Relaxed structures from a DFT study of the fcc Rh(111) / about 20 Å of melt-quenched TaN / fcc Rh(111) junction

They can include metastable forms and reference structures, such as a clean host or a free molecule. Learned potentials proposed many of the starting structures, and made any amorphous part.

The stack (N63Rh120Ta63), relaxed in r2SCAN under constraints:
246
Lattice="9.31 0 0 -4.655 8.0626 0 0 0 54" pbc="T T F"
Rh 3.103 0 6.5
Rh 7.758 0 6.5
Rh 0.776 1.344 6.5
Rh 5.431 1.344 6.5
Rh -1.552 2.688 6.5
Rh 3.103 2.688 6.5
Rh 0.776 4.031 6.5
Rh 5.431 4.031 6.5
Rh -1.552 5.375 6.5
Rh 3.103 5.375 6.5
Rh -3.879 6.719 6.5
Rh 0.776 6.719 6.5
Rh 1.552 0 8.694
Rh 6.207 0 8.694
Rh -0.776 1.344 8.694
Rh 3.879 1.344 8.694
Rh 1.552 2.688 8.694
Rh 6.207 2.688 8.694
Rh -0.776 4.031 8.694
Rh 3.879 4.031 8.694
Rh -3.103 5.375 8.694
Rh 1.552 5.375 8.694
Rh -0.776 6.719 8.694
Rh 3.879 6.719 8.694
Rh 6.976 1.337 10.848
Rh -2.327 4.03 10.845
Rh 4.658 0.008 10.864
Rh 2.327 1.346 10.857
Rh 0.008 2.679 10.851
Rh 4.654 2.695 10.864
Rh 2.339 4.039 10.87
Rh 0.013 5.382 10.858
Rh 4.648 5.369 10.874
Rh -2.327 6.717 10.852
Rh 2.333 6.718 10.865
Rh 4.648 8.054 10.865
Rh 3.097 0.004 13.03
Rh 7.752 2.671 13.005
Rh 0.785 4.045 13.022
Rh -1.54 5.377 13.008
Rh 5.415 6.726 13.046
Rh 7.752 0.002 13.081
Rh 0.761 1.33 13.054
Rh 5.424 1.355 13.059
Rh 3.108 2.681 13.075
Rh 5.428 4.019 13.074
Rh 3.101 5.376 13.12
Rh 0.777 6.732 13.082
Rh -0.774 3.996 15.138
Rh 1.545 2.706 15.21
Rh 6.183 5.381 15.198
Rh -3.088 8.06 15.246
Rh 6.217 0 15.288
Rh 6.218 2.67 15.306
Rh -0.78 6.761 15.302
Rh 3.917 1.338 15.365
Rh 8.48 1.372 15.431
Rh 3.857 6.718 15.387
Rh 3.89 4.017 15.478
Rh 1.536 5.375 15.454
Ta -1.251 5.11 17.237
Ta 0.713 1.202 17.368
Ta 2.028 3.883 17.515
Ta 4.872 5.539 17.509
Ta 4.842 2.518 17.574
Ta 1.899 7.01 17.635
Ta -1.309 8.017 17.666
N 2.583 1.944 17.977
N -3.173 7.229 17.961
N 0.064 3.687 18.083
N 6.364 4.169 18.087
N 6.284 0.88 18.406
Ta 7.596 2.464 18.49
N -0.084 6.554 18.502
N 3.547 6.793 18.738
N 3.836 4.036 18.843
N -0.142 1.167 19.249
Ta -4.093 7.343 19.778
N 3.063 0.227 19.914
Ta 0.164 4.954 19.861
Ta 3.079 2.289 19.982
Ta 5.216 0.054 20.063
Ta 5.615 4.158 20.146
Ta 2.95 5.473 20.178
N -1.498 3.55 20.346
N 1.681 3.702 20.578
N -2.818 5.947 20.967
Ta -0.714 1.734 21.11
N 6.818 0.966 21.254
Ta -1.935 7.651 21.843
N -4.081 8.052 21.76
N 2.746 1.773 22.045
Ta 4.828 1.991 22.248
N 5.802 3.872 22.315
Ta -1.548 4.385 22.308
Ta 4.87 5.797 22.312
N 0.076 8.014 22.321
N 2.812 5.985 22.411
Ta 2.547 3.733 22.603
Ta 0.725 6.125 22.571
N -0.543 2.801 22.933
Ta 7.023 0.191 23.169
Ta 0.798 1.227 23.43
N 6.193 1.758 24.006
N -0.815 5.546 23.996
N -2.431 7.917 23.955
Ta 5.221 3.559 24.445
Ta 0.456 3.953 24.397
N 8.592 0.076 24.459
N 5.226 5.61 24.487
N 1.357 7.054 24.528
Ta 3.052 5.709 24.729
Ta -0.753 7.497 24.997
Ta 7.748 1.957 25.376
N 0.579 2.113 25.496
Ta -3.784 7.298 25.515
Ta 2.751 2.793 25.58
Ta -1.876 4.957 25.913
N 1.728 4.638 26.054
N 3.195 0.886 26.295
N 6.198 3.343 26.31
N 3.621 6.484 26.64
Ta 1.564 7.19 26.624
N -0.384 6.46 26.745
Ta 5.034 1.785 26.871
N 7.012 0.977 27.056
Ta 0.315 3.495 27.135
N -3.49 7.642 27.455
N 3.541 2.88 27.742
Ta 2.99 4.868 27.918
Ta 2.033 1.332 28.011
N -1.488 4.539 27.967
Ta 3.855 7.891 28.243
N 0.042 1.778 28.383
Ta 7.356 2.604 28.476
Ta -3.042 6.005 28.581
N 2.021 6.733 28.647
Ta -0.01 5.975 28.693
N 1.192 4.297 28.791
N 4.754 4.845 29.147
Ta 4.233 2.961 29.811
N 7.531 0.909 29.868
N -1.632 6.268 29.946
N 5.001 7.349 29.892
N 2.263 1.919 29.992
N 5.023 1.223 30.442
Ta 3.329 0.155 30.522
Ta 1.462 7.526 30.53
N -0.831 3.273 30.556
Ta 0.188 1.323 30.674
Ta 1.426 3.857 30.792
Ta 4.495 5.691 31.065
Ta 6.798 2.208 31.371
Ta -1.165 5.068 31.566
N 3.447 3.815 31.662
N 0.036 7.177 32.032
N 2.969 6.725 32.072
N -3.228 6.077 32.326
N 1.601 0.76 32.432
N 8.322 1.22 32.465
N 0.543 4.39 32.679
N 5.56 2.151 33.009
Ta 3.255 2.157 33.052
Ta -1.625 7.441 33.204
Ta 4.709 7.612 33.237
Ta 6.448 0.043 33.279
Ta 5.448 4.185 33.272
Ta 2.608 5.042 33.383
Ta 0.561 2.397 33.462
Ta -0.992 4.784 34.393
N 3.732 3.567 34.515
N 4.444 5.984 34.566
N 1.549 6.337 34.631
N 3.795 0.824 34.658
N 0.04 0.749 34.97
N 6.633 3.852 35.058
N 6.553 0.823 35.219
N 0.246 3.454 35.232
N -1.657 6.549 35.16
Ta 5.048 2.32 35.631
Ta 3.231 7.271 35.737
Ta 1.979 0.5 35.752
Ta 0.229 7.43 35.792
Ta 2.125 3.53 35.927
Ta -1.234 2.171 35.97
Ta 5.891 5.677 35.988
Rh 4.156 3.435 37.844
Rh 4.155 0.753 37.876
Rh 1.822 2.041 37.945
Rh 8.752 0.73 38.005
Rh 1.811 4.811 38.012
Rh -0.51 6.102 38.031
Rh 4.125 6.115 37.964
Rh 1.776 7.423 38.036
Rh 6.413 2.107 38.05
Rh -0.536 3.459 38.118
Rh -2.859 7.439 38.068
Rh 6.468 4.736 38.18
Rh 5.675 0.737 40.249
Rh 3.343 2.092 40.219
Rh 3.343 4.778 40.237
Rh -1.312 7.465 40.236
Rh 1.011 0.741 40.258
Rh 8.006 2.082 40.273
Rh 1.036 3.423 40.271
Rh 5.649 3.414 40.299
Rh -1.308 4.771 40.329
Rh 1.003 6.124 40.28
Rh 5.661 6.108 40.305
Rh 3.352 7.46 40.274
Rh 2.578 0.74 42.444
Rh 7.224 0.742 42.455
Rh 0.251 2.082 42.46
Rh 4.891 2.078 42.46
Rh 2.573 3.423 42.456
Rh 7.227 3.418 42.478
Rh 0.252 4.773 42.477
Rh 4.889 4.762 42.468
Rh -2.082 6.116 42.473
Rh 2.563 6.117 42.459
Rh 0.239 7.465 42.462
Rh 4.897 7.453 42.468
Rh 4.121 0.738 44.628
Rh 8.776 0.738 44.628
Rh 1.794 2.082 44.628
Rh 6.449 2.082 44.628
Rh -0.534 3.425 44.628
Rh 4.121 3.425 44.628
Rh 1.794 4.769 44.628
Rh 6.449 4.769 44.628
Rh -0.534 6.113 44.628
Rh 4.121 6.113 44.628
Rh -2.861 7.457 44.628
Rh 1.794 7.457 44.628
Rh 1.018 0.738 46.823
Rh 5.673 0.738 46.823
Rh 3.346 2.082 46.823
Rh 8 2.082 46.823
Rh 1.018 3.425 46.823
Rh 5.673 3.425 46.823
Rh -1.309 4.769 46.823
Rh 3.346 4.769 46.823
Rh 1.018 6.113 46.823
Rh 5.673 6.113 46.823
Rh -1.309 7.457 46.823
Rh 3.346 7.457 46.823

The stack (N63Rh120Ta63), relaxed in r2SCAN under constraints:
246
Lattice="9.31 0 0 -4.655 8.0626 0 0 0 54" pbc="T T F"
Rh 3.103 0 6.5
Rh 7.758 0 6.5
Rh 0.776 1.344 6.5
Rh 5.431 1.344 6.5
Rh -1.552 2.688 6.5
Rh 3.103 2.688 6.5
Rh 0.776 4.031 6.5
Rh 5.431 4.031 6.5
Rh -1.552 5.375 6.5
Rh 3.103 5.375 6.5
Rh -3.879 6.719 6.5
Rh 0.776 6.719 6.5
Rh 1.552 0 8.694
Rh 6.207 0 8.694
Rh -0.776 1.344 8.694
Rh 3.879 1.344 8.694
Rh 1.552 2.688 8.694
Rh 6.207 2.688 8.694
Rh -0.776 4.031 8.694
Rh 3.879 4.031 8.694
Rh -3.103 5.375 8.694
Rh 1.552 5.375 8.694
Rh -0.776 6.719 8.694
Rh 3.879 6.719 8.694
Rh 4.649 2.689 10.846
Rh 0.005 0.004 10.857
Rh 6.985 1.341 10.854
Rh 2.325 1.35 10.86
Rh 0.01 2.697 10.871
Rh -2.311 4.036 10.854
Rh 2.319 4.03 10.866
Rh 0.001 5.377 10.868
Rh 4.653 5.375 10.857
Rh -2.322 6.73 10.862
Rh 2.324 6.715 10.864
Rh 0.001 8.061 10.854
Rh 5.424 1.342 13.031
Rh -1.527 2.69 13.041
Rh 5.465 4.027 13
Rh 5.433 6.708 13.042
Rh 3.098 8.058 13.042
Rh 3.109 0.001 13.05
Rh 0.769 1.351 13.065
Rh 3.084 2.694 13.062
Rh 0.764 4.042 13.134
Rh -1.55 5.384 13.087
Rh 3.094 5.38 13.058
Rh 0.788 6.706 13.074
Rh 1.578 0.021 15.241
Rh 6.214 2.658 15.172
Rh 3.922 3.999 15.158
Rh 3.846 1.3 15.312
Rh 8.506 1.329 15.272
Rh 6.208 5.358 15.334
Rh -0.747 6.729 15.298
Rh 3.872 6.725 15.277
Rh 1.494 8.053 15.349
Rh 1.523 5.355 15.427
Rh 1.505 2.711 15.514
Rh -0.81 4.033 15.517
Ta 3.024 4.362 17.394
Ta -3.743 6.735 17.426
Ta 2.916 7.815 17.42
Ta 2.069 1.385 17.512
Ta 5.773 3.463 17.504
Ta -0.678 2.608 17.627
Ta 4.824 0.511 17.74
Ta -0.883 5.755 17.676
N 3.888 2.439 17.827
N 0.137 0.616 18.189
N 6.813 1.587 18.17
N -1.743 7.596 18.191
N 3.549 6.135 18.345
N -2.898 5.163 18.488
N 0.662 6.807 18.748
N -0.25 4.139 18.896
Ta 1.423 5.085 19.635
N 4.816 1.073 19.939
Ta 3.5 2.767 19.9
Ta 4.695 5.435 19.867
Ta 0.473 0.089 20.118
N 2.2 1.134 20.107
Ta 6.526 1.911 20.208
Ta -1.87 4.699 20.24
Ta -1.059 7.521 20.255
N 7.888 0.406 20.783
N 5.395 3.695 20.988
N -2.893 6.516 20.968
N 1.815 3.522 21.055
N -1.242 3.186 21.428
Ta 2.594 6.889 21.991
Ta 1.905 1.789 22.164
Ta 0.387 4.651 22.211
N 3.515 0.28 22.284
Ta 3.54 4.077 22.293
Ta -0.837 1.531 22.444
Ta 6.473 3.502 22.881
N 0.887 6.479 23.021
N -1.59 5.056 23.209
Ta -2.267 6.995 23.199
N 3.755 5.906 23.251
N 0.863 0.339 23.462
N 4.653 2.753 23.458
Ta 5.168 0.4 23.638
N 7.293 0.244 23.652
N 2.029 3.296 23.773
Ta 1.964 5.283 24.445
N -0.894 7.328 24.815
Ta 4.251 7.273 24.774
Ta 7.365 1.803 25.032
Ta 0.903 1.991 25.034
N -3.132 6.28 25.116
Ta 3.943 2.97 25.305
Ta -1.184 5.178 25.256
N -0.559 3.248 25.441
N 5.383 1.309 25.524
N 3.565 5.141 25.696
N 2.65 1.65 26.082
N 0.775 5.467 26.148
Ta -2.329 7.775 26.425
Ta 0.521 7.449 26.452
Ta 5.315 5.241 26.687
N 2.558 7.607 26.738
N 4.88 3.357 27.07
N -2.014 4.82 27.189
Ta 5.955 1.837 27.543
Ta -0.697 3.075 27.526
Ta 2.432 5.357 27.532
Ta 8.926 0.094 27.676
Ta 1.881 2.268 28.001
N 4.386 6.128 28.165
N 1.771 0.083 28.353
N 7.685 1.509 28.705
N 2.878 3.893 28.859
Ta 3.896 0.256 28.966
Ta -1.754 5.493 29.034
N 2.061 6.238 29.424
N 5.223 1.908 29.488
N -0.584 4.073 29.497
Ta 6.446 0.11 30.056
N 1.285 2.427 30.128
N 5.971 4.968 30.127
Ta 4.121 5.941 30.21
Ta 1.471 0.385 30.421
Ta 1.35 4.533 30.363
Ta -0.749 2.065 30.499
Ta 3.317 2.6 30.493
N -1.415 6.965 30.477
Ta 6.104 3.137 30.982
N 3.245 4.663 31.514
N 4.995 7.021 31.774
N 1.369 7.486 31.816
N 4.663 2.104 31.906
Ta 3.975 0.157 32
Ta -2.461 5.924 31.979
N 2.262 1.398 32.325
N 0.514 4.517 32.252
N -0.371 1.791 32.655
N 5.961 4.188 32.902
Ta 7.365 0.479 33.111
Ta -1.392 3.485 33.306
Ta 4.198 5.392 33.25
Ta 1.013 0.219 33.384
Ta 1.627 3.146 33.369
Ta 0.693 6.194 33.47
Ta 5.19 2.401 33.786
N 5.125 0.391 33.93
N 2.673 6.547 33.93
N 3.426 3.586 34.09
Ta -2.159 6.103 34.734
N 8.768 0.516 35.053
N -2.372 8.054 35.075
N 5.046 5.611 35.233
N 1.216 2.766 35.288
N -1.725 3.89 35.311
N -0.221 6.268 35.301
N 5.17 2.438 35.859
Ta 4.388 0.195 36.051
Ta 7.273 1.744 36.143
Ta 0.267 4.413 36.12
Ta 3.321 6.686 36.076
Ta 3.185 3.203 36.22
Ta 1.041 1.043 36.292
N 2.169 5.083 36.287
N 1.756 8.007 36.265
Ta 5.923 4.366 36.536
Rh 6.427 0.076 38.34
Rh 4.055 1.445 38.338
Rh 1.819 5.429 38.334
Rh -0.55 1.441 38.354
Rh 1.77 2.723 38.397
Rh -0.571 6.817 38.389
Rh 4.208 6.816 38.376
Rh 1.821 0.059 38.53
Rh -0.572 4.11 38.478
Rh 4.124 4.083 38.482
Rh 6.462 2.744 38.562
Rh -2.83 5.513 38.571
Rh 4.911 0.079 40.617
Rh 0.264 5.454 40.63
Rh 2.578 6.8 40.609
Rh 0.245 0.094 40.679
Rh 2.574 1.431 40.677
Rh 7.234 1.395 40.704
Rh 0.236 2.776 40.666
Rh 4.889 2.762 40.681
Rh -2.081 4.118 40.737
Rh 2.568 4.13 40.692
Rh 4.906 5.474 40.718
Rh -2.038 6.818 40.771
Rh 1.026 6.803 42.844
Rh 3.354 0.095 42.896
Rh 8.005 0.08 42.871
Rh 1.021 1.431 42.873
Rh 5.668 1.415 42.864
Rh -1.311 2.765 42.886
Rh 3.339 2.776 42.87
Rh 1.018 4.116 42.876
Rh 5.666 4.111 42.894
Rh -1.299 5.451 42.899
Rh 3.343 5.46 42.876
Rh -3.628 6.807 42.894
Rh 1.796 0.082 45.045
Rh 6.451 0.082 45.045
Rh -0.531 1.425 45.045
Rh 4.124 1.425 45.045
Rh 1.796 2.769 45.045
Rh 6.451 2.769 45.045
Rh -0.531 4.113 45.045
Rh 4.124 4.113 45.045
Rh -2.859 5.457 45.045
Rh 1.796 5.457 45.045
Rh -0.531 6.8 45.045
Rh 4.124 6.8 45.045
Rh 0.245 0.082 47.239
Rh 4.9 0.082 47.239
Rh 2.572 1.425 47.239
Rh 7.227 1.425 47.239
Rh 0.245 2.769 47.239
Rh 4.9 2.769 47.239
Rh -2.083 4.113 47.239
Rh 2.572 4.113 47.239
Rh 0.245 5.457 47.239
Rh 4.9 5.457 47.239
Rh -2.083 6.8 47.239
Rh 2.572 6.8 47.239

The stack (N63Rh120Ta63), relaxed in r2SCAN under constraints:
246
Lattice="9.31 0 0 -4.655 8.0626 0 0 0 54" pbc="T T F"
Rh 3.103 0 6.5
Rh 7.758 0 6.5
Rh 0.776 1.344 6.5
Rh 5.431 1.344 6.5
Rh -1.552 2.688 6.5
Rh 3.103 2.688 6.5
Rh 0.776 4.031 6.5
Rh 5.431 4.031 6.5
Rh -1.552 5.375 6.5
Rh 3.103 5.375 6.5
Rh -3.879 6.719 6.5
Rh 0.776 6.719 6.5
Rh 1.552 0 8.694
Rh 6.207 0 8.694
Rh -0.776 1.344 8.694
Rh 3.879 1.344 8.694
Rh 1.552 2.688 8.694
Rh 6.207 2.688 8.694
Rh -0.776 4.031 8.694
Rh 3.879 4.031 8.694
Rh -3.103 5.375 8.694
Rh 1.552 5.375 8.694
Rh -0.776 6.719 8.694
Rh 3.879 6.719 8.694
Rh 0.004 5.382 10.839
Rh -2.334 6.726 10.844
Rh -0.002 0.003 10.877
Rh 4.661 0.006 10.856
Rh 2.328 1.347 10.859
Rh 6.982 1.338 10.867
Rh 0 2.69 10.855
Rh 4.662 2.681 10.885
Rh 2.332 4.024 10.859
Rh 6.979 4.028 10.862
Rh 4.658 5.376 10.859
Rh 2.34 6.712 10.857
Rh 3.1 0.009 13.019
Rh 0.77 4.055 13.04
Rh -1.568 5.368 12.995
Rh 3.124 5.37 13.046
Rh 0.808 6.735 13.022
Rh 0.78 1.376 13.063
Rh 5.442 1.357 13.121
Rh 3.107 2.694 13.085
Rh 7.748 2.683 13.055
Rh 5.431 4.022 13.076
Rh 5.414 6.719 13.086
Rh 3.101 8.057 13.079
Rh -0.765 6.641 15.117
Rh 6.197 0.002 15.315
Rh 3.848 1.258 15.331
Rh 8.552 1.276 15.316
Rh 1.479 2.722 15.316
Rh 3.856 4.048 15.31
Rh -0.785 4.085 15.254
Rh -3.068 5.422 15.281
Rh 1.586 5.385 15.35
Rh -3.167 8.059 15.28
Rh 6.218 2.699 15.467
Rh 3.861 6.662 15.494
Ta -1.908 7.228 17.333
Ta 2.266 1.913 17.445
Ta -1.06 2.702 17.391
Ta 5.369 1.314 17.488
Ta 5.396 4.455 17.495
Ta 0.206 5.472 17.473
Ta 4.25 7.828 17.649
Ta 2.833 5.007 17.871
N 0.181 7.471 17.858
N 3.975 2.852 18.052
N 0.601 1.378 18.474
N 7.312 1.377 18.591
N -3.511 6.517 18.571
N 3.024 6.808 18.815
N -0.216 3.965 18.896
Ta -1.952 5.094 19.403
N 5.55 4.053 19.735
Ta -0.292 7.535 19.83
N 2.787 4.543 19.982
Ta 1.732 0.135 20.081
Ta 3.613 2.642 20.108
Ta 7.015 0.216 20.237
Ta -0.32 2.251 20.203
Ta 4.513 5.812 20.205
Ta 0.793 4.867 20.549
N 5.251 1.274 20.63
N 1.712 2.181 20.621
N -1.42 4.323 21.217
N 3.143 6.82 21.485
Ta 5.964 3.12 21.622
N 0.28 6.661 21.663
N 7.695 1.743 21.841
N 5.415 5.261 22.07
Ta -1.983 6.274 22.057
N 1.686 0.123 22.429
Ta 9.002 0.067 22.425
N 4.016 2.737 22.375
Ta 4.567 0.516 22.652
Ta 2.092 2.242 22.67
N 1.268 4.302 22.655
Ta -0.671 3.467 22.874
Ta 1.965 6.303 23.041
Ta 6.917 1.25 23.815
N 6.592 3.383 23.813
Ta 4.621 4.615 23.808
N -1.094 7.021 23.9
Ta -2.774 8.034 24.594
N 4.894 1.188 24.732
N 1.877 2.021 24.836
Ta 1.531 4.1 24.774
Ta -1.793 5.229 24.786
N 5.506 6.1 24.897
N 2.073 6.081 25.235
Ta 0.369 7.316 25.339
Ta 3.718 7.327 25.294
N 3.764 3.812 25.618
Ta 5.743 2.777 25.747
N 7.446 1.256 25.894
Ta 0.04 2.006 26.019
N 0.812 0.118 26.421
Ta 3.171 2.025 26.512
N -2.344 4.371 26.584
N 0.686 4.139 26.67
Ta 5.655 6.14 27.042
Ta 2.807 5.031 27.097
Ta -0.746 5.544 27.443
N 0.543 7.16 27.427
N 5.107 1.927 27.749
N 3.534 6.988 27.652
Ta 6.872 0.51 28.093
N 4.718 4.782 28.217
Ta 6.592 3.454 28.371
Ta 1.06 3.111 28.45
Ta 0.613 0.371 28.579
N 2.529 1.562 28.587
N -2.267 6.715 28.559
Ta 4.017 0.095 28.856
N -0.822 4.117 28.957
Ta 3.991 3.109 29.232
N 2.283 4.713 29.179
Ta 3.605 6.202 29.67
N 8.267 0.321 29.872
N 6.021 3.631 30.314
N -0.156 6.645 30.317
Ta -1.15 2.467 30.385
N 4.364 1.327 30.559
N 0.929 2.973 30.559
Ta -2.228 5.748 30.671
Ta 6.124 0.079 30.777
Ta 2.233 1.559 30.877
Ta 0.848 5.001 30.856
N 5.072 6.228 31.113
N 2.336 6.378 31.443
N -1.033 4.267 31.63
Ta 9.089 0.048 31.876
N 7.146 1.37 31.969
Ta 4.93 2.887 31.979
N -2.153 6.565 32.46
N 1.567 1.108 32.699
N 3.756 4.32 32.914
N 0.991 4.413 33.098
Ta -1.025 2.512 33.343
Ta 5.289 5.625 33.265
N 6.421 3.752 33.426
Ta 2.003 6.102 33.438
N 4.323 1.675 33.57
Ta 2.371 2.942 33.571
Ta -0.987 5.247 33.571
Ta 3.16 0.019 33.688
N 0.281 6.978 33.746
N 3.973 7.199 33.745
N 7.235 1.665 34.858
N 0.457 2.459 34.909
Ta 5.391 2.84 35.004
N 5.167 4.915 35.37
N 2.38 0.064 35.457
N 3.212 3.022 35.46
N 2.294 6.189 35.51
N -1.125 5.138 35.637
Ta 3.315 7.999 35.621
Ta -2.846 6.311 36.115
Ta -1.112 3.142 36.243
Ta 1.746 1.812 36.297
Ta 3.447 4.807 36.485
Ta 0.461 6.253 36.502
N 6.208 2.615 36.923
Rh 4.67 7.607 37.738
Rh 6.952 0.878 37.851
Rh 0.06 2.215 38.369
Rh 4.683 2.271 38.411
Rh -0.012 7.675 38.41
Rh 2.33 3.537 38.452
Rh 6.985 3.631 38.525
Rh 0.015 4.852 38.459
Rh -2.268 6.282 38.512
Rh 2.348 6.303 38.482
Rh 2.348 0.854 38.562
Rh 4.714 4.996 38.579
Rh 3.159 2.247 40.648
Rh 3.146 7.667 40.564
Rh 0.791 0.887 40.673
Rh 5.483 0.913 40.653
Rh 7.789 2.242 40.68
Rh 0.818 3.576 40.687
Rh 5.447 3.59 40.73
Rh -1.509 4.924 40.687
Rh 3.133 4.956 40.704
Rh 0.819 6.284 40.685
Rh 5.471 6.326 40.707
Rh -1.491 7.608 40.733
Rh 3.916 0.923 42.882
Rh 8.567 0.914 42.855
Rh 1.585 2.25 42.877
Rh 6.244 2.253 42.893
Rh -0.739 3.592 42.879
Rh 3.904 3.601 42.885
Rh 1.586 4.95 42.873
Rh 6.239 4.942 42.881
Rh -0.732 6.292 42.898
Rh 3.911 6.3 42.871
Rh -3.07 7.633 42.897
Rh 1.589 7.642 42.853
Rh 2.364 0.914 45.044
Rh 7.019 0.914 45.044
Rh 0.036 2.257 45.044
Rh 4.691 2.257 45.044
Rh 2.364 3.601 45.044
Rh 7.019 3.601 45.044
Rh 0.036 4.945 45.044
Rh 4.691 4.945 45.044
Rh -2.291 6.289 45.044
Rh 2.364 6.289 45.044
Rh 0.036 7.632 45.044
Rh 4.691 7.632 45.044
Rh 0.812 0.914 47.239
Rh 5.467 0.914 47.239
Rh 3.14 2.257 47.239
Rh 7.795 2.257 47.239
Rh 0.812 3.601 47.239
Rh 5.467 3.601 47.239
Rh -1.515 4.945 47.239
Rh 3.14 4.945 47.239
Rh 0.812 6.289 47.239
Rh 5.467 6.289 47.239
Rh -1.515 7.632 47.239
Rh 3.14 7.632 47.239

One of the parted halves (N63Rh72Ta63), relaxed in r2SCAN with the first 24 atoms held:
198
Lattice="9.31 0 0 -4.655 8.0626 0 0 0 54" pbc="T T F"
Rh 4.121 0.738 44.628
Rh 8.776 0.738 44.628
Rh 1.794 2.082 44.628
Rh 6.449 2.082 44.628
Rh -0.534 3.425 44.628
Rh 4.121 3.425 44.628
Rh 1.794 4.769 44.628
Rh 6.449 4.769 44.628
Rh -0.534 6.113 44.628
Rh 4.121 6.113 44.628
Rh -2.861 7.457 44.628
Rh 1.794 7.457 44.628
Rh 1.018 0.738 46.823
Rh 5.673 0.738 46.823
Rh 3.346 2.082 46.823
Rh 8 2.082 46.823
Rh 1.018 3.425 46.823
Rh 5.673 3.425 46.823
Rh -1.309 4.769 46.823
Rh 3.346 4.769 46.823
Rh 1.018 6.113 46.823
Rh 5.673 6.113 46.823
Rh -1.309 7.457 46.823
Rh 3.346 7.457 46.823
Rh -0.53 3.83 14.674
Rh 6.214 5.358 15.072
Rh 1.684 2.575 15.182
Rh -0.636 6.689 15.342
Rh -2.894 8.017 15.29
Rh 1.654 5.306 15.44
Rh 1.694 8.019 15.398
Rh -0.691 1.299 15.462
Rh 4.083 1.27 15.452
Rh 6.42 2.638 15.483
Rh 4.018 3.93 15.478
Rh 3.97 6.682 15.462
Ta -1.279 4.677 16.674
Ta 0.805 1.133 17.333
Ta 2.131 3.831 17.391
Ta 4.957 5.512 17.459
Ta 4.901 2.424 17.581
Ta 1.977 7.031 17.585
Ta -1.274 7.866 17.595
N 2.673 1.87 17.947
N 0.13 3.624 17.943
N -3.133 7.182 17.998
N 6.402 4.122 18.052
N 6.389 0.879 18.443
Ta 7.681 2.446 18.487
N 0.1 6.649 18.546
N 3.587 6.762 18.739
N 3.877 3.998 18.796
N -0.067 1.144 19.23
Ta 0.262 4.922 19.632
Ta -4.056 7.301 19.778
N 3.124 0.197 19.932
Ta 5.264 0.154 20.046
Ta 3.117 2.259 19.962
Ta 5.662 4.128 20.109
Ta 3.013 5.408 20.148
N -1.44 3.54 20.255
N 1.718 3.739 20.568
N -2.784 5.932 20.954
Ta -0.67 1.719 21.098
N 6.844 0.997 21.261
N -4.047 8.042 21.74
Ta -1.914 7.657 21.847
N 2.76 1.778 22.019
Ta -1.438 4.446 22.144
Ta 4.853 2.029 22.255
N 5.902 3.871 22.303
Ta 4.909 5.738 22.303
N 2.846 5.949 22.39
N 0.076 8.043 22.351
Ta 0.76 6.158 22.54
Ta 2.556 3.722 22.593
N -0.406 2.87 22.828
Ta 7.045 0.203 23.165
Ta 0.771 1.213 23.421
N 6.25 1.779 24.014
N -0.82 5.568 23.977
N -2.433 7.934 23.971
Ta 5.239 3.559 24.441
Ta 0.437 3.994 24.385
N 8.615 0.069 24.471
N 5.235 5.603 24.47
N 1.385 7.05 24.527
Ta 3.074 5.712 24.72
Ta -0.734 7.495 24.976
Ta 7.774 1.945 25.405
N 0.581 2.148 25.472
Ta 2.754 2.78 25.535
Ta -3.761 7.282 25.516
Ta -1.84 4.956 25.934
N 1.756 4.618 26.033
N 3.218 0.898 26.286
N 6.217 3.357 26.3
N 3.633 6.479 26.635
Ta 1.581 7.202 26.621
N -0.357 6.47 26.745
Ta 5.046 1.801 26.868
N 7.016 0.986 27.08
Ta 0.343 3.503 27.129
N -3.464 7.64 27.452
N 3.557 2.882 27.748
Ta 3.013 4.871 27.921
Ta 2.059 1.338 28.008
N -1.465 4.541 27.98
Ta 3.877 7.894 28.235
N 0.068 1.779 28.375
Ta 7.388 2.609 28.486
Ta -3.024 6.008 28.588
N 2.045 6.733 28.646
Ta 0.013 5.98 28.691
N 1.215 4.3 28.79
N 4.764 4.852 29.151
Ta 4.254 2.967 29.826
N 7.562 0.909 29.871
N -1.61 6.275 29.945
N 5.024 7.354 29.889
N 2.287 1.92 29.993
N 5.052 1.222 30.42
Ta 3.355 0.155 30.524
Ta 1.486 7.528 30.528
N -0.809 3.273 30.551
Ta 0.211 1.322 30.678
Ta 1.442 3.86 30.793
Ta 4.506 5.701 31.066
Ta 6.819 2.21 31.369
Ta -1.154 5.068 31.562
N 3.465 3.822 31.668
N 0.058 7.188 32.033
N 2.982 6.732 32.075
N -3.216 6.078 32.326
N 1.611 0.765 32.439
N 8.338 1.224 32.466
N 0.553 4.394 32.678
N 5.572 2.148 33
Ta 3.262 2.16 33.051
Ta -1.611 7.446 33.2
Ta 4.723 7.616 33.241
Ta 6.457 0.049 33.278
Ta 5.453 4.184 33.264
Ta 2.618 5.048 33.385
Ta 0.571 2.402 33.465
Ta -0.988 4.783 34.382
N 3.741 3.57 34.512
N 4.451 5.987 34.565
N 1.56 6.342 34.631
N 3.801 0.828 34.656
N 0.048 0.756 34.973
N 6.639 3.852 35.053
N 6.558 0.828 35.219
N 0.254 3.462 35.233
N -1.639 6.547 35.155
Ta 5.054 2.325 35.631
Ta 3.239 7.278 35.736
Ta 1.987 0.505 35.752
Ta 0.239 7.434 35.791
Ta 2.133 3.533 35.927
Ta -1.228 2.178 35.968
Ta 5.902 5.682 35.98
Rh 4.158 3.434 37.845
Rh 4.157 0.753 37.875
Rh 1.824 2.042 37.944
Rh 8.755 0.73 38.006
Rh 6.416 2.108 38.049
Rh 1.813 4.812 38.012
Rh -0.507 6.103 38.031
Rh 4.129 6.115 37.96
Rh 1.779 7.423 38.035
Rh -0.534 3.459 38.118
Rh -2.856 7.439 38.064
Rh 6.471 4.737 38.176
Rh 5.676 0.737 40.248
Rh 3.345 2.092 40.218
Rh 3.345 4.778 40.236
Rh -1.311 7.466 40.235
Rh 1.012 0.741 40.257
Rh 8.007 2.083 40.272
Rh 1.037 3.424 40.27
Rh 5.651 3.414 40.297
Rh -1.307 4.772 40.326
Rh 1.005 6.124 40.28
Rh 5.662 6.108 40.303
Rh 3.354 7.46 40.273
Rh 2.579 0.74 42.443
Rh 7.225 0.742 42.455
Rh 0.252 2.082 42.46
Rh 4.892 2.078 42.46
Rh 2.574 3.423 42.456
Rh 7.227 3.418 42.478
Rh 0.253 4.772 42.476
Rh 4.89 4.763 42.467
Rh -2.081 6.116 42.473
Rh 2.564 6.117 42.458
Rh 0.239 7.465 42.462
Rh 4.898 7.453 42.468
